Relaxed point defects in InGaAs2 (Pmc21)

Each is one defect in a periodic cell, named by the atoms that it adds and removes. Nearby atoms may have rearranged, and its site needn't be the most stable one. Unless it was free, the lattice is the bulk crystal's, which may come from another functional.

One As vacancy (As23Ga12In12, charge +3), relaxed in r2SCAN:
47
Lattice="0 7.209 -6.8392 0 7.209 6.8392 12.4136 0 0" pbc="T T T"
As 2.033 6.104 -4.406
As 6.197 6.131 -4.38
As 10.356 6.099 -4.398
As 4.204 9.575 -4.237
As 8.207 9.569 -4.24
In 4.15 4.823 -3.427
In 8.239 4.819 -3.427
In 12.404 4.823 -3.384
Ga 6.205 8.361 -3.423
Ga 2.572 8.127 -3.277
Ga 9.84 8.126 -3.274
As 2.156 1.057 -0.997
As 6.209 1.068 -0.971
As 10.272 1.057 -0.999
As 6.212 8.299 -0.969
As 2.107 8.281 -0.927
As 10.315 8.286 -0.927
As 4.164 4.901 -0.789
As 8.252 4.897 -0.79
As 0.002 4.934 -0.73
As 4.158 12.101 -0.742
As 8.26 12.104 -0.74
As 12.412 12.119 -0.738
In 0.008 2.368 -0.557
In 0.006 9.58 -0.058
In 4.184 2.399 -0.041
In 8.24 2.395 -0.043
Ga 2.122 6.007 -0.025
Ga 10.296 6.008 -0.029
Ga 6.212 6.06 -0.01
In 4.181 9.595 0.019
In 8.24 9.599 0.018
Ga 2.106 13.237 -0.029
Ga 10.312 13.243 -0.022
Ga 6.21 13.265 0.011
As 2.155 6.112 2.427
As 6.207 6.125 2.449
As 10.25 6.109 2.423
As 4.166 9.531 2.64
As 8.242 9.529 2.638
As 12.412 9.507 2.615
Ga 2.119 8.391 3.355
Ga 6.206 8.363 3.417
Ga 10.292 8.389 3.351
In 4.187 4.849 3.489
In 8.223 4.843 3.49
In 12.409 5.371 3.555

One As vacancy (As23Ga12In12, charge -3), loosely relaxed in r2SCAN:
47
Lattice="0 7.209 -6.8392 0 7.209 6.8392 12.4136 0 0" pbc="T T T"
As 6.21 6.102 -4.364
As 2.014 6.325 -4.394
As 10.395 6.308 -4.406
As 4.19 9.561 -4.196
As 8.211 9.557 -4.199
In 0.001 4.925 -3.469
In 4.037 4.916 -3.431
In 8.38 4.899 -3.435
Ga 6.204 8.398 -3.446
Ga 1.998 8.696 -3.378
Ga 10.399 8.675 -3.378
As 2.004 1.133 -0.962
As 6.206 1.119 -0.981
As 10.414 1.13 -0.962
As 6.21 8.342 -0.961
As 12.41 12.05 -1
As 0.003 4.984 -0.872
As 2.091 8.299 -0.895
As 10.335 8.282 -0.895
As 4.121 4.923 -0.772
As 8.29 4.913 -0.775
As 8.277 12.146 -0.794
As 4.125 12.155 -0.79
Ga 10.418 13.253 -0.056
In 4.111 2.375 -0.01
In 8.302 2.369 -0.013
Ga 6.207 6.068 -0.026
In 0.002 9.632 0.024
In 4.123 9.633 0.008
In 8.304 9.622 0.004
Ga 1.981 13.258 -0.047
Ga 6.202 13.272 -0.014
Ga 10.368 6.041 0.088
Ga 2.048 6.059 0.09
In 12.412 2.537 0.192
As 1.78 5.892 2.538
As 10.64 5.874 2.538
As 6.208 6.181 2.452
As 4.066 9.538 2.66
As 8.354 9.523 2.656
As 0.002 9.554 2.661
In 12.397 3.267 2.998
In 4.074 4.907 3.364
In 8.336 4.901 3.36
Ga 2.011 8.248 3.4
Ga 10.413 8.24 3.4
Ga 6.208 8.459 3.375

One As vacancy (As23Ga12In12, charge +1), relaxed in r2SCAN:
47
Lattice="0 7.209 -6.8392 0 7.209 6.8392 12.4136 0 0" pbc="T T T"
As 6.188 6.125 -4.389
As 10.359 6.125 -4.402
As 2.069 6.078 -4.337
As 8.27 9.497 -4.194
As 0.031 9.578 -4.166
As 4.1 9.58 -4.168
Ga 2.069 8.369 -3.473
In 4.156 4.79 -3.437
In 12.391 4.796 -3.446
In 8.273 4.851 -3.412
Ga 6.177 8.403 -3.429
Ga 10.368 8.397 -3.428
As 6.225 1.097 -0.962
As 10.336 1.102 -0.96
As 2.078 8.331 -0.982
As 6.225 8.312 -0.963
As 10.345 8.309 -0.96
As 2.071 1.055 -0.885
As 4.2 4.844 -0.773
As 12.357 4.845 -0.78
As 0.02 12.124 -0.808
As 4.119 12.12 -0.82
As 8.274 12.118 -0.777
As 8.278 4.925 -0.747
Ga 2.073 5.978 -0.525
In 4.16 2.327 0.047
In 12.401 2.332 0.049
In 8.278 2.398 0.009
Ga 6.221 6.088 0.033
Ga 10.339 6.085 0.04
In 4.162 9.607 -0.045
In 8.285 9.61 0.003
In 12.407 9.607 -0.049
Ga 6.2 13.26 -0.029
Ga 10.347 13.263 -0.037
Ga 2.077 13.179 0.052
As 6.049 6.052 2.495
As 10.49 6.051 2.503
As 0.003 9.458 2.606
As 4.151 9.453 2.611
As 8.281 9.508 2.651
In 3.645 4.969 3.349
In 8.261 4.809 3.414
In 0.457 4.958 3.368
Ga 6.226 8.319 3.407
Ga 10.338 8.325 3.409
Ga 2.075 8.613 3.566

One As vacancy (As23Ga12In12, charge -1), loosely relaxed in r2SCAN:
47
Lattice="0 7.209 -6.8392 0 7.209 6.8392 12.4136 0 0" pbc="T T T"
As 2.064 6.086 -4.385
As 6.178 6.08 -4.363
As 10.364 6.086 -4.391
As 0.029 9.512 -4.254
As 4.143 9.509 -4.249
As 8.28 9.5 -4.209
Ga 2.089 8.361 -3.503
In 8.276 4.807 -3.422
Ga 6.204 8.362 -3.435
Ga 10.372 8.368 -3.445
In 0.027 4.836 -3.34
In 4.091 4.833 -3.317
As 6.208 1.111 -0.981
As 10.348 1.113 -0.99
As 2.077 8.336 -1.044
As 6.2 8.297 -0.963
As 10.372 8.298 -0.969
As 8.271 4.926 -0.757
As 4.138 12.139 -0.797
As 8.27 12.127 -0.787
As 0.008 12.151 -0.819
As 0.083 4.958 -0.693
As 4.023 4.968 -0.665
In 0.021 2.394 -0.058
In 4.117 2.398 -0.055
In 0.04 9.642 -0.086
In 4.114 9.63 -0.064
In 8.279 2.395 -0.019
Ga 6.155 6.026 0.008
Ga 10.38 6.029 0.012
In 8.286 9.584 -0.04
Ga 2.073 13.244 0.008
Ga 6.19 13.27 -0.011
Ga 10.354 13.269 -0.037
Ga 2.018 6.352 0.51
As 6.009 6.021 2.491
As 10.547 6.016 2.494
As 4.146 9.5 2.606
As 8.28 9.468 2.618
As 12.406 9.514 2.585
Ga 2.06 8.34 3.234
In 0.559 4.847 3.372
In 3.611 4.825 3.395
In 8.271 4.837 3.387
Ga 6.198 8.301 3.373
Ga 10.364 8.302 3.365
As 2.07 8.259 5.755

One As vacancy (As23Ga12In12, charge +2, atomic moments summing to 0.4 μB), relaxed in r2SCAN:
47
Lattice="0 7.209 -6.8392 0 7.209 6.8392 12.4136 0 0" pbc="T T T"
As 2.026 6.112 -4.419
As 6.196 6.125 -4.384
As 10.369 6.112 -4.419
As 4.208 9.585 -4.23
As 8.209 9.581 -4.231
In 4.13 4.828 -3.431
In 8.263 4.829 -3.437
In 12.404 4.817 -3.38
Ga 6.206 8.36 -3.416
Ga 2.501 8.177 -3.304
Ga 9.933 8.191 -3.313
As 6.208 1.087 -0.987
As 10.31 1.085 -0.952
As 6.211 8.316 -0.961
As 2.108 1.084 -0.947
As 2.092 8.305 -0.934
As 10.335 8.308 -0.94
As 4.152 4.914 -0.789
As 8.265 4.912 -0.794
As 4.153 12.12 -0.762
As 8.262 12.122 -0.764
As 12.412 12.101 -0.838
As 0.004 4.978 -0.731
In 0.002 2.43 -0.3
Ga 2.076 13.231 -0.053
Ga 10.34 13.234 -0.053
In 4.175 2.401 -0.039
In 8.244 2.4 -0.039
Ga 2.126 6.044 0.018
Ga 10.296 6.044 0.008
Ga 6.211 6.066 -0.02
In 0.005 9.623 -0.019
In 4.165 9.613 0.019
In 8.26 9.614 0.01
Ga 6.209 13.278 -0.003
As 6.205 6.146 2.442
As 2.059 6.088 2.468
As 10.341 6.096 2.46
As 8.289 9.52 2.642
As 12.411 9.516 2.634
As 4.117 9.517 2.651
In 12.4 4.731 3.329
In 4.156 4.887 3.449
In 8.252 4.883 3.447
Ga 2.054 8.364 3.407
Ga 6.207 8.397 3.39
Ga 10.354 8.368 3.402

One As vacancy (As23Ga12In12, charge -2, atomic moments summing to 0.5 μB), relaxed in r2SCAN:
47
Lattice="0 7.209 -6.8392 0 7.209 6.8392 12.4136 0 0" pbc="T T T"
As 6.209 6.095 -4.373
As 2.008 6.331 -4.378
As 10.412 6.295 -4.428
As 4.219 9.561 -4.19
As 8.203 9.569 -4.223
In 8.381 4.906 -3.453
Ga 10.426 8.706 -3.522
In 0.007 4.906 -3.434
In 4.036 4.914 -3.43
Ga 6.217 8.374 -3.435
Ga 2.008 8.732 -3.395
As 6.188 1.107 -0.993
As 10.358 1.096 -0.962
As 6.205 8.334 -0.957
As 10.371 8.3 -0.997
As 0.002 12.019 -0.966
As 1.988 1.117 -0.91
As 2.071 8.281 -0.913
As 0.006 4.945 -0.801
As 4.126 4.91 -0.773
As 8.294 4.923 -0.796
As 4.128 12.134 -0.775
As 8.269 12.127 -0.807
Ga 10.39 13.222 -0.067
In 4.114 2.372 0.002
In 8.262 2.385 -0.029
Ga 6.209 6.064 -0.036
In 4.109 9.608 0.016
In 8.321 9.601 -0.031
Ga 2.005 13.24 -0.027
Ga 6.206 13.268 -0.014
Ga 2.072 6.045 0.092
Ga 10.364 6.066 0.057
In 0.003 9.598 0.052
In 12.336 2.465 0.199
As 6.213 6.188 2.439
As 1.839 5.898 2.545
As 10.608 5.91 2.513
As 8.349 9.531 2.629
As 4.044 9.526 2.671
As 12.4 9.544 2.683
In 0.087 3.557 3.164
In 4.118 4.896 3.385
In 8.326 4.907 3.352
Ga 1.982 8.257 3.44
Ga 10.39 8.253 3.4
Ga 6.203 8.46 3.365

One Ga vacancy (As24Ga11In12, charge -3), loosely relaxed in r2SCAN:
47
Lattice="0 7.209 -6.8392 0 7.209 6.8392 12.4136 0 0" pbc="T T T"
As 2.061 6.137 -4.625
As 6.184 6.088 -4.4
As 10.353 6.092 -4.396
As 0.017 9.514 -4.206
As 4.107 9.51 -4.208
As 8.267 9.512 -4.208
Ga 6.177 8.355 -3.47
Ga 10.362 8.359 -3.467
In 8.269 4.839 -3.437
In 0.107 4.888 -3.433
In 4.016 4.887 -3.438
Ga 2.061 8.244 -3.406
As 6.186 1.093 -0.957
As 10.362 1.094 -0.952
As 6.188 8.293 -0.982
As 10.365 8.296 -0.981
As 2.066 8.326 -0.92
As 0.015 4.892 -0.765
As 4.119 4.894 -0.772
As 8.275 4.899 -0.776
As 8.278 12.107 -0.79
As 0.149 12.242 -0.692
As 3.994 12.235 -0.696
In 4.008 2.33 -0.052
Ga 6.153 13.188 -0.07
Ga 10.403 13.191 -0.064
In 0.127 2.329 -0.049
In 8.273 2.355 -0.022
Ga 6.185 6.039 -0.011
Ga 10.367 6.042 -0.009
Ga 2.069 6.074 0.04
In 8.275 9.576 -0.04
In 4.152 9.705 -0.043
In 12.398 9.711 -0.039
As 2.066 6.115 2.497
As 6.179 6.108 2.461
As 10.367 6.108 2.463
As -0.001 9.54 2.638
As 4.128 9.541 2.634
As 8.271 9.51 2.627
In 8.272 4.838 3.402
Ga 6.182 8.384 3.41
Ga 10.363 8.383 3.413
In 0.004 4.803 3.532
In 4.13 4.8 3.529
Ga 2.068 8.392 3.508
As 2.068 8.015 5.937

One Ga vacancy (As24Ga11In12, charge -2, atomic moments summing to 0.6 μB), loosely relaxed in r2SCAN:
47
Lattice="0 7.209 -6.8392 0 7.209 6.8392 12.4136 0 0" pbc="T T T"
As 2.058 6.145 -4.642
As 6.186 6.091 -4.393
As 10.351 6.097 -4.392
As 0.013 9.517 -4.195
As 4.105 9.508 -4.194
As 8.264 9.517 -4.202
Ga 6.179 8.36 -3.461
Ga 10.355 8.365 -3.462
In 8.27 4.843 -3.434
In 0.105 4.905 -3.436
In 4.013 4.905 -3.441
Ga 2.054 8.253 -3.403
As 6.21 1.086 -0.96
As 10.342 1.09 -0.96
As 6.165 8.301 -0.976
As 10.383 8.301 -0.977
As 2.064 8.316 -0.924
As 0.027 4.87 -0.774
As 4.11 4.873 -0.779
As 8.276 4.913 -0.779
As 8.283 12.085 -0.791
As 0.155 12.265 -0.701
As 4.003 12.256 -0.713
Ga 6.172 13.187 -0.058
Ga 10.391 13.192 -0.056
In 0.085 2.298 -0.025
In 4.057 2.301 -0.023
In 8.276 2.373 -0.01
Ga 2.069 6.046 0.031
Ga 6.178 6.033 -0.01
Ga 10.376 6.032 -0.007
In 8.275 9.551 -0.037
In 0.004 9.701 -0.019
In 4.128 9.698 -0.023
As 2.064 6.098 2.476
As 6.182 6.114 2.458
As 10.362 6.115 2.459
As 0.003 9.546 2.65
As 4.126 9.549 2.648
As 8.271 9.518 2.625
In 8.271 4.843 3.402
Ga 6.19 8.39 3.408
Ga 10.352 8.391 3.408
In 4.136 4.815 3.511
In 12.408 4.82 3.521
Ga 2.066 8.368 3.465
As 2.071 8.033 5.911

One In vacancy (As24Ga12In11, charge -3), relaxed in r2SCAN:
47
Lattice="0 7.209 -6.8392 0 7.209 6.8392 12.4136 0 0" pbc="T T T"
As 12.412 9.494 -4.494
As 2.046 6.127 -4.397
As 6.21 6.111 -4.398
As 10.369 6.126 -4.394
As 4.103 9.495 -4.223
As 8.306 9.498 -4.223
Ga 1.949 8.417 -3.453
Ga 6.207 8.394 -3.466
Ga 10.464 8.417 -3.452
In 4.112 4.839 -3.422
In 8.305 4.84 -3.417
In 0.002 4.841 -3.295
As 6.21 1.141 -0.952
As 2.072 8.32 -0.966
As 6.211 8.296 -0.978
As 10.345 8.319 -0.963
As 1.748 1.236 -0.873
As 10.67 1.233 -0.876
As 4.108 4.891 -0.768
As 8.313 4.892 -0.763
As 0 12.115 -0.784
As 4.125 12.134 -0.79
As 8.292 12.135 -0.795
As 0.005 4.667 -0.671
In 3.989 2.306 -0.069
In 8.43 2.306 -0.068
Ga 1.956 6.033 -0.062
Ga 10.47 6.033 -0.059
Ga 6.21 13.277 -0.053
Ga 2.051 13.378 -0.065
Ga 10.365 13.378 -0.064
Ga 6.21 6.011 -0.038
In 0.002 9.608 0.027
In 4.135 9.601 -0.004
In 8.284 9.606 -0.002
As 2.03 6.114 2.442
As 6.205 6.112 2.448
As 10.385 6.117 2.442
As 0.001 9.517 2.666
As 4.115 9.503 2.652
As 8.298 9.505 2.653
In 0 4.682 3.386
In 4.105 4.819 3.385
In 8.309 4.822 3.381
Ga 6.208 8.382 3.408
Ga 2.05 8.325 3.533
Ga 10.368 8.329 3.53

One In vacancy (As24Ga12In11, charge -2, atomic moments summing to 0.6 μB), relaxed in r2SCAN:
47
Lattice="0 7.209 -6.8392 0 7.209 6.8392 12.4136 0 0" pbc="T T T"
As 12.409 9.509 -4.513
As 2.055 6.141 -4.396
As 6.209 6.118 -4.404
As 10.362 6.138 -4.391
As 4.104 9.495 -4.221
As 8.301 9.498 -4.219
Ga 1.947 8.435 -3.461
Ga 6.202 8.395 -3.462
Ga 10.457 8.435 -3.458
In 0.003 4.821 -3.376
In 4.121 4.844 -3.43
In 8.293 4.846 -3.427
As 6.211 1.119 -0.956
As 2.05 8.29 -0.974
As 6.212 8.298 -0.979
As 10.368 8.295 -0.972
As 10.666 1.247 -0.876
As 1.742 1.254 -0.87
As 4.136 4.869 -0.774
As 8.283 4.872 -0.772
As 0.006 12.12 -0.784
As 4.112 12.124 -0.79
As 8.312 12.132 -0.793
As 0 4.791 -0.737
In 4.002 2.282 -0.063
In 8.415 2.286 -0.06
Ga 6.211 13.251 -0.055
Ga 2.053 13.376 -0.057
Ga 10.376 13.37 -0.051
Ga 2.038 6.006 -0.012
Ga 6.21 6.02 -0.022
Ga 10.382 6.013 -0.009
In 0.005 9.601 0.027
In 4.126 9.58 -0.005
In 8.296 9.587 -0.005
As 2.038 6.117 2.468
As 6.206 6.115 2.455
As 10.38 6.122 2.471
As 4.12 9.508 2.647
As 8.294 9.511 2.647
As 0.004 9.495 2.658
In 0.001 4.689 3.394
In 4.115 4.817 3.391
In 8.301 4.821 3.389
Ga 6.207 8.386 3.409
Ga 2.068 8.345 3.541
Ga 10.352 8.355 3.533

One interstitial As atom (As25Ga12In12, charge +1), loosely relaxed in r2SCAN:
49
Lattice="0 7.209 -6.8392 0 7.209 6.8392 12.4136 0 0" pbc="T T T"
As 2.099 6.101 -4.379
As 10.332 6.104 -4.389
As 6.208 6.045 -4.348
As 8.127 9.448 -4.147
As 4.291 9.47 -4.131
In 0.006 4.849 -3.485
In 4.142 4.786 -3.379
In 8.284 4.803 -3.384
Ga 6.203 8.255 -3.35
Ga 2.266 8.306 -3.344
Ga 10.153 8.302 -3.341
As 2.117 1.04 -0.961
As 10.274 1.034 -0.978
As 6.191 1.051 -0.941
As 0.004 4.971 -0.859
As 6.205 8.245 -0.905
As 2.084 8.27 -0.916
As 10.321 8.274 -0.914
As 4.15 4.854 -0.737
As 8.271 4.853 -0.741
As 0.007 12.061 -0.723
As 4.149 12.076 -0.737
As 8.268 12.079 -0.748
In 12.39 2.42 -0.38
Ga 2.094 5.996 -0.008
Ga 6.214 6.005 0.04
Ga 10.333 5.997 -0.011
In 12.411 9.524 0.016
In 4.154 9.563 0.028
In 8.251 9.572 0.025
Ga 2.087 13.215 0.006
Ga 6.209 13.233 0.025
Ga 10.338 13.211 -0.007
In 8.231 2.345 0.056
In 4.161 2.352 0.073
As 1.183 2.812 2.141
As 11.23 2.836 2.183
As 2.148 6.117 2.468
As 6.218 6.098 2.493
As 10.285 6.124 2.465
As 4.155 9.498 2.658
As 8.246 9.516 2.656
As 12.411 9.499 2.665
Ga 6.207 8.346 3.443
Ga 2.102 8.377 3.41
Ga 10.297 8.386 3.4
In 4.195 4.777 3.469
In 8.242 4.764 3.454
In 0.011 5.058 3.518

One interstitial As atom (As25Ga12In12, charge +3), loosely relaxed in r2SCAN:
49
Lattice="0 7.209 -6.8392 0 7.209 6.8392 12.4136 0 0" pbc="T T T"
As 2.074 6.136 -4.426
As 6.167 6.101 -4.39
As 10.389 6.097 -4.385
As 4.147 9.481 -4.193
As 8.272 9.46 -4.19
As 12.389 9.466 -4.182
In 0.059 4.823 -3.461
In 4.091 4.813 -3.469
In 8.277 4.949 -3.421
Ga 6.21 8.343 -3.427
Ga 10.323 8.332 -3.406
Ga 2.061 8.354 -3.43
As 2.067 1.068 -0.967
As 2.057 8.315 -0.977
As 6.186 1.141 -0.942
As 10.357 1.147 -0.947
As 6.215 8.308 -0.934
As 10.323 8.305 -0.911
As 0.133 4.828 -0.828
As 4.02 4.837 -0.838
As 4.143 12.109 -0.766
As 12.39 12.119 -0.766
As 8.269 12.304 -0.798
As 8.285 4.931 -0.725
Ga 6.005 5.98 -0.121
Ga 10.573 5.974 -0.11
In 8.26 9.836 -0.09
In 0.033 2.342 0.021
In 4.099 2.352 0.013
In 8.273 2.37 0.02
Ga 2.075 6.089 -0.021
In 0.014 9.599 0.01
In 4.114 9.587 0.006
Ga 2.068 13.254 -0.038
Ga 6.15 13.319 -0.011
Ga 10.384 13.33 -0.009
As 8.285 7.153 1.195
As 2.083 6.13 2.434
As 6.212 6.14 2.413
As 10.356 6.142 2.415
As 0.05 9.529 2.633
As 4.1 9.515 2.629
As 8.275 9.458 2.63
Ga 2.073 8.369 3.43
In 0.115 4.729 3.465
In 4.043 4.739 3.464
In 8.282 4.73 3.452
Ga 6.116 8.412 3.456
Ga 10.45 8.422 3.451

One interstitial As atom (As25Ga12In12, charge -1), loosely relaxed in r2SCAN:
49
Lattice="0 7.209 -6.8392 0 7.209 6.8392 12.4136 0 0" pbc="T T T"
As 2.095 6.054 -4.389
As 6.199 6.087 -4.369
As 10.317 6.061 -4.391
As 8.129 9.465 -4.15
As 4.271 9.467 -4.147
In 4.161 4.793 -3.375
In 8.243 4.806 -3.382
In 12.411 4.838 -3.433
Ga 2.23 8.259 -3.388
Ga 6.2 8.302 -3.359
Ga 10.175 8.267 -3.388
As 10.352 1.05 -0.997
As 6.213 1.054 -0.95
As 2.094 8.25 -0.943
As 6.21 8.221 -0.912
As 10.33 8.254 -0.946
As 12.411 4.917 -0.81
As 4.144 12.059 -0.777
As 8.273 12.061 -0.779
As 4.132 4.837 -0.731
As 8.276 4.839 -0.736
As 0.002 12.058 -0.745
In 0.014 2.391 -0.069
Ga 2.071 6.006 0.026
Ga 6.206 5.974 0.043
Ga 10.337 6.01 0.025
In 0.006 9.531 -0.021
In 4.156 9.553 0.011
In 8.267 9.552 0.009
Ga 2.086 13.221 -0.027
Ga 6.208 13.219 -0.013
Ga 10.334 13.219 -0.027
In 4.122 2.31 0.057
In 8.304 2.314 0.058
As 1.283 2.853 2.283
As 11.115 2.869 2.291
As 6.21 6.057 2.5
As 2.082 6.218 2.481
As 10.319 6.235 2.479
As 0.006 9.542 2.637
As 4.205 9.529 2.649
As 8.217 9.539 2.65
In 4.091 4.79 3.412
In 8.326 4.786 3.41
Ga 6.215 8.312 3.431
Ga 2.128 8.439 3.378
Ga 10.299 8.454 3.384
In 12.402 4.947 3.489
As 2.08 8.258 5.834

One interstitial As atom (As25Ga12In12, charge -3), relaxed in r2SCAN:
49
Lattice="0 7.209 -6.8392 0 7.209 6.8392 12.4136 0 0" pbc="T T T"
As 7.306 7.508 -4.457
As 2.075 6.105 -4.409
As 10.463 6.058 -4.377
As 8.581 9.607 -4.362
As 0.06 9.499 -4.218
As 4.04 9.574 -4.181
Ga 10.479 8.345 -3.476
Ga 2.058 8.362 -3.458
In 0.084 4.745 -3.446
In 8.213 5.067 -3.43
In 4.335 5.444 -3.269
Ga 5.382 7.852 -3.07
As 2.088 1.084 -0.96
As 10.444 1.073 -0.998
As 6.276 1.162 -0.99
As 2.164 8.332 -0.968
As 10.338 8.35 -0.998
As 0.033 4.917 -0.805
As 8.244 5.03 -0.802
As 6.181 8.42 -0.818
As 0.057 12.079 -0.786
As 4.214 12.225 -0.766
As 8.384 12.186 -0.791
As 4.167 4.885 -0.698
In 8.393 2.482 -0.146
Ga 10.366 6.09 -0.07
In 0.052 2.402 -0.011
In 4.176 2.352 0.023
Ga 2.11 6.075 -0.023
In 0.046 9.538 -0.028
Ga 2.118 13.243 -0.038
Ga 10.446 13.255 -0.004
Ga 6.166 6.149 0.09
In 8.289 9.69 0.122
In 4.165 9.742 0.207
Ga 6.454 13.456 0.223
As 6.135 11.745 1.94
As 10.37 6.039 2.407
As 2.009 6.077 2.44
As 6.165 6.107 2.537
As 0.039 9.442 2.619
As 8.401 9.489 2.757
As 4.068 9.595 2.837
In 12.401 4.769 3.422
In 8.267 4.851 3.434
Ga 2.108 8.3 3.401
Ga 10.408 8.264 3.368
Ga 6.191 8.416 3.379
In 4.053 4.848 3.48

One interstitial As atom (As25Ga12In12, charge +2, atomic moments summing to 0.6 μB), loosely relaxed in r2SCAN:
49
Lattice="0 7.209 -6.8392 0 7.209 6.8392 12.4136 0 0" pbc="T T T"
As 2.069 6.117 -4.406
As 6.155 6.091 -4.393
As 10.386 6.099 -4.411
As 0.007 9.474 -4.23
As 4.135 9.489 -4.198
As 8.276 9.451 -4.215
In 0.034 4.817 -3.452
Ga 10.366 8.351 -3.463
In 4.096 4.798 -3.435
In 8.276 4.98 -3.403
Ga 2.076 8.344 -3.435
Ga 6.194 8.346 -3.442
As 2.076 1.08 -0.975
As 2.082 8.302 -0.98
As 6.21 8.319 -0.968
As 10.373 8.339 -1.003
As 6.184 1.122 -0.931
As 10.364 1.127 -0.942
As 0.061 4.875 -0.824
As 4.076 4.872 -0.803
As -0.001 12.116 -0.763
As 4.124 12.108 -0.764
As 8.266 12.23 -0.787
As 8.276 4.92 -0.749
Ga 6.091 6.027 -0.075
Ga 10.469 6.051 -0.111
In 8.295 9.729 -0.125
In 0.039 2.383 -0.017
In 4.109 2.377 0.013
In 8.275 2.381 -0.011
Ga 2.063 6.064 -0.036
In 0.033 9.591 -0.021
In 4.133 9.59 -0.009
Ga 2.074 13.268 -0.019
Ga 6.159 13.288 -0.017
Ga 10.37 13.292 -0.033
As 8.325 7.224 1.458
As 2.037 6.123 2.427
As 10.384 6.121 2.431
As 6.146 6.096 2.462
As 0.042 9.526 2.615
As 4.092 9.507 2.623
As 8.26 9.496 2.653
In 8.249 4.722 3.447
Ga 2.064 8.357 3.416
In 0.116 4.715 3.474
In 4.025 4.76 3.455
Ga 6.102 8.387 3.468
Ga 10.449 8.422 3.46

One interstitial As atom (As25Ga12In12, charge -2, atomic moments summing to 0.5 μB), relaxed in r2SCAN:
49
Lattice="0 7.209 -6.8392 0 7.209 6.8392 12.4136 0 0" pbc="T T T"
As 7.344 7.42 -4.49
As 2.096 6.135 -4.385
As 10.484 6.069 -4.371
As 8.517 9.608 -4.323
As 0.04 9.513 -4.208
As 4.031 9.553 -4.184
Ga 10.446 8.365 -3.475
In 0.105 4.755 -3.434
In 8.287 4.968 -3.419
Ga 2.031 8.384 -3.428
In 4.277 5.169 -3.306
Ga 5.445 7.851 -3.131
As 2.075 1.104 -0.952
As 10.424 1.083 -0.986
As 6.275 1.197 -0.994
As 2.14 8.351 -0.951
As 10.337 8.353 -0.998
As 0.027 4.926 -0.797
As 8.253 5.027 -0.796
As 6.145 8.398 -0.833
As 0.057 12.101 -0.77
As 4.208 12.243 -0.764
As 8.377 12.185 -0.793
As 4.157 4.916 -0.686
In 8.39 2.492 -0.104
Ga 10.368 6.099 -0.062
In 0.036 2.412 -0.001
In 4.166 2.365 0.013
Ga 2.083 6.092 -0.013
In 0.024 9.566 -0.016
Ga 2.115 13.266 -0.024
Ga 10.436 13.262 0.006
Ga 6.181 6.141 0.09
In 8.286 9.674 0.077
In 4.146 9.761 0.173
Ga 6.43 13.463 0.164
As 6.192 11.782 1.926
As 10.397 6.042 2.41
As 2.045 6.083 2.45
As 6.174 6.13 2.535
As 0.031 9.457 2.63
As 8.412 9.464 2.72
As 4.061 9.579 2.807
In 0.015 4.783 3.434
In 8.286 4.881 3.43
Ga 2.081 8.313 3.416
Ga 10.415 8.258 3.384
Ga 6.208 8.442 3.383
In 4.087 4.841 3.481

One interstitial Ga atom (As24Ga13In12, charge +3), relaxed in r2SCAN:
49
Lattice="0 7.209 -6.8392 0 7.209 6.8392 12.4136 0 0" pbc="T T T"
Ga 9.406 7.916 -5.595
As 2.117 6.133 -4.387
As 6.188 6.103 -4.414
As 10.372 6.077 -4.367
As 0.049 9.516 -4.175
As 4.133 9.531 -4.202
As 8.254 9.485 -4.157
In 0.171 4.78 -3.377
In 4.147 4.789 -3.423
In 8.228 4.843 -3.443
Ga 6.129 8.318 -3.434
Ga 2.112 8.361 -3.405
Ga 10.515 8.429 -3.18
As 2.054 1.086 -0.964
As 6.117 1.065 -1.004
As 10.344 1.076 -0.979
As 2.081 8.282 -0.957
As 6.156 8.318 -0.984
As 0.024 4.899 -0.755
As 4.148 4.888 -0.793
As 8.29 5.089 -0.813
As 10.356 8.321 -0.806
As 0.154 12.048 -0.788
As 4.17 12.113 -0.781
As 8.275 12.055 -0.833
In 8.039 2.614 -0.292
Ga 10.449 13.026 -0.208
In 0.03 2.384 0.02
In 4.088 2.398 0.009
Ga 2.111 6.042 -0.007
Ga 10.417 6.036 0.019
Ga 6.146 6.092 -0.025
In 4.112 9.61 0.002
In 8.203 9.564 -0.004
Ga 6.228 13.244 -0.029
Ga 2.151 13.286 0.003
In 0.068 9.565 0.056
As 2.097 6.11 2.447
As 6.178 6.109 2.425
As 10.404 6.096 2.468
As 4.093 9.506 2.63
As 8.2 9.536 2.636
As 12.392 9.501 2.693
Ga 10.266 8.39 3.247
In 0.071 4.821 3.417
In 4.14 4.819 3.43
In 8.283 4.937 3.357
Ga 2.061 8.341 3.42
Ga 6.142 8.357 3.369

One interstitial Ga atom (As24Ga13In12, charge +1), relaxed in r2SCAN:
49
Lattice="0 7.209 -6.8392 0 7.209 6.8392 12.4136 0 0" pbc="T T T"
As 2.064 6.113 -4.42
As 6.216 6.103 -4.405
As 10.334 6.104 -4.397
As 0.085 9.558 -4.259
As 4.069 9.553 -4.268
As 8.28 9.503 -4.207
In 8.271 4.623 -3.543
Ga 2.078 8.348 -3.463
Ga 6.093 8.422 -3.517
Ga 10.481 8.424 -3.524
In 0.007 4.831 -3.447
In 4.129 4.839 -3.45
Ga 8.281 7.214 -2.284
As 2.07 1.094 -1.012
As 6.19 1.089 -0.997
As 10.361 1.096 -0.994
As 2.077 8.303 -1.004
As 6.154 8.329 -0.991
As 10.401 8.322 -0.998
As 0.025 4.9 -0.811
As 4.116 4.905 -0.815
As 8.275 4.876 -0.82
As 0.003 12.132 -0.8
As 4.131 12.122 -0.802
As 8.278 12.138 -0.805
In 0.021 2.386 -0.058
In 4.121 2.389 -0.065
In 8.272 2.329 -0.019
Ga 6.165 6.032 -0.032
Ga 10.393 6.029 -0.032
Ga 2.072 6.061 -0.04
In 0.058 9.634 -0.003
In 4.084 9.63 0.01
In 8.28 9.626 -0.038
Ga 2.067 13.277 -0.047
Ga 6.2 13.26 -0.047
Ga 10.353 13.268 -0.037
As 2.072 6.142 2.422
As 6.192 6.078 2.43
As 10.364 6.08 2.429
As 8.277 9.359 2.579
As 0 9.523 2.625
As 4.138 9.526 2.635
In 0.03 4.847 3.401
In 4.112 4.842 3.398
In 8.279 4.829 3.39
Ga 6.168 8.319 3.378
Ga 10.388 8.321 3.379
Ga 2.072 8.384 3.372
